Relaxed surfaces of MoMn4Ru3 (P-6m2)

Miller indices refer to the conventional cell with roughly a = 5.3 Å, c = 4.3 Å. A slab's termination, or an adsorbate's site, needn't be the most stable one. Unless it was free, the lattice is the bulk crystal's, which may come from another functional.

A (0001) slab (12 Mn, 3 Mo and 9 Ru atoms, net moment 0.7 μB), relaxed in r2SCAN with the first 8 atoms held:
24
Lattice="5.439 0 0 -2.6085 4.7727 0 0 0 25.3165" pbc="T T F"
Ru 1.35 0.809 11.585
Ru 4.008 0.849 11.585
Mn 0.041 3.201 11.585
Ru 2.767 3.2 11.585
Mn 1.499 2.336 13.732
Mn -1.268 2.365 13.732
Mo -2.588 4.76 13.732
Mn 0.147 4.751 13.732
Mn -0.061 3.262 7.142
Ru 3.96 0.877 7.321
Ru 1.24 0.869 7.461
Ru 2.663 3.268 7.461
Mn -1.28 2.343 9.382
Mn 1.45 2.366 9.421
Mn 0.161 4.772 9.382
Mo -2.59 4.761 9.519
Ru 1.4 0.833 15.887
Ru 4.004 0.851 15.902
Ru 2.771 3.144 15.887
Mn 0.061 3.189 15.948
Mo -2.59 4.761 17.726
Mn 1.479 2.348 18.225
Mn -1.275 2.372 18.184
Mn 0.137 4.754 18.184

A (10-10) slab (12 Mn, 3 Mo and 9 Ru atoms, net moment 1.1 μB), relaxed in r2SCAN with the first 8 atoms held:
24
Lattice="4.2946 0 0 0 5.439 0 0 0 27.4103" pbc="T T F"
Ru 2.147 1.653 12.063
Ru 2.147 4.311 12.102
Mo 0 0.201 12.924
Mn 0 2.905 12.933
Ru 2.147 0.285 14.484
Mn 2.147 3.011 14.483
Mn 0 1.553 15.348
Mn 0 4.321 15.32
Ru 2.147 1.495 7.473
Ru 2.147 4.281 7.47
Mn 0 0.112 7.941
Mo 0 2.826 8.141
Mn 2.147 0.206 9.676
Ru 2.147 2.907 9.726
Mn 0 1.486 10.488
Mn 0 4.172 10.554
Ru 2.147 4.442 16.835
Ru 2.147 1.712 16.883
Mn 0 0.298 17.678
Mo 0 3.038 17.688
Mn 2.147 0.339 19.176
Ru 2.147 3.111 19.267
Mn 0 1.69 20.147
Mn 0 4.337 20.243

A (20-21) slab (20 Mn, 5 Mo and 15 Ru atoms, net moment 0.7 μB), relaxed in r2SCAN with the first 8 atoms held:
40
Lattice="5.439 0 0 -2.6085 9.8262 0 0 0 23.2485" pbc="T T F"
Mn -0.075 1.426 11.47
Mo 2.629 1.43 11.462
Mn -1.331 6.325 11.495
Mn 1.34 6.338 11.47
Ru 1.177 3.725 11.752
Ru 3.958 3.706 11.787
Ru -0.063 8.621 11.783
Mn 2.65 8.622 11.782
Mn 2.61 3.662 7.075
Mn -0.76 8.325 7.106
Mn 1.99 8.655 7.282
Mo -0.083 3.986 7.408
Mn 2.738 0.969 7.618
Ru -0.005 1.363 7.641
Ru -1.543 5.946 7.649
Ru 1.35 6.037 7.655
Mn 1.384 2.617 9.375
Mn 4.09 2.577 9.387
Mo 0.176 7.527 9.42
Mn 2.892 7.507 9.449
Ru -1.4 9.8 9.527
Ru -0.072 4.879 9.713
Mn 2.637 4.864 9.701
Ru 1.418 9.796 9.681
Mn -0.248 5.134 13.626
Mn 1.391 0.195 13.735
Mn 4.071 0.273 13.665
Mo 2.486 5.103 13.669
Ru 2.686 2.531 13.796
Mn 0.029 2.583 13.771
Ru -1.594 7.436 13.784
Ru 1.055 7.452 13.796
Mo 2.23 8.475 15.62
Ru 0.171 1.019 15.785
Ru 2.975 1.192 15.836
Ru 2.971 5.985 15.847
Mn 4.208 3.597 15.893
Mn 1.532 3.487 16.004
Mn 0.301 6.086 15.977
Mn -0.56 8.626 15.962

A (11-20) slab (16 Mn, 4 Mo and 12 Ru atoms, net moment 2.6 μB), relaxed in r2SCAN:
32
Lattice="4.2946 0 0 0 9.3562 0 0 0 25.6828" pbc="T T F"
Mn 0 7.811 7.355
Ru 2.147 9.297 7.504
Mn 0 0.879 8.58
Mn 2.147 2.421 8.772
Mo 0 5.44 8.831
Ru 2.147 7.001 8.755
Ru 2.147 0.005 9.994
Ru 2.147 4.696 10.08
Mn 0 7.8 10.097
Mn 0 3.111 10.153
Mo 0 0.755 11.436
Mn 0 5.427 11.42
Ru 2.147 2.41 11.478
Mn 2.147 7.071 11.497
Ru 2.147 0.021 12.849
Mn 0 3.091 12.84
Ru 2.147 4.699 12.833
Mn 0 7.769 12.843
Mn 2.147 2.393 14.186
Mo 0 5.433 14.247
Ru 2.147 7.089 14.204
Mn 0 0.749 14.262
Mn 0 7.789 15.53
Ru 2.147 0.018 15.602
Mn 0 3.122 15.586
Ru 2.147 4.683 15.689
Mo 0 0.762 16.852
Ru 2.147 2.323 16.928
Mn 2.147 7.1 16.911
Mn 0 5.557 17.103
Ru 2.147 4.619 18.179
Mn 0 3.133 18.328
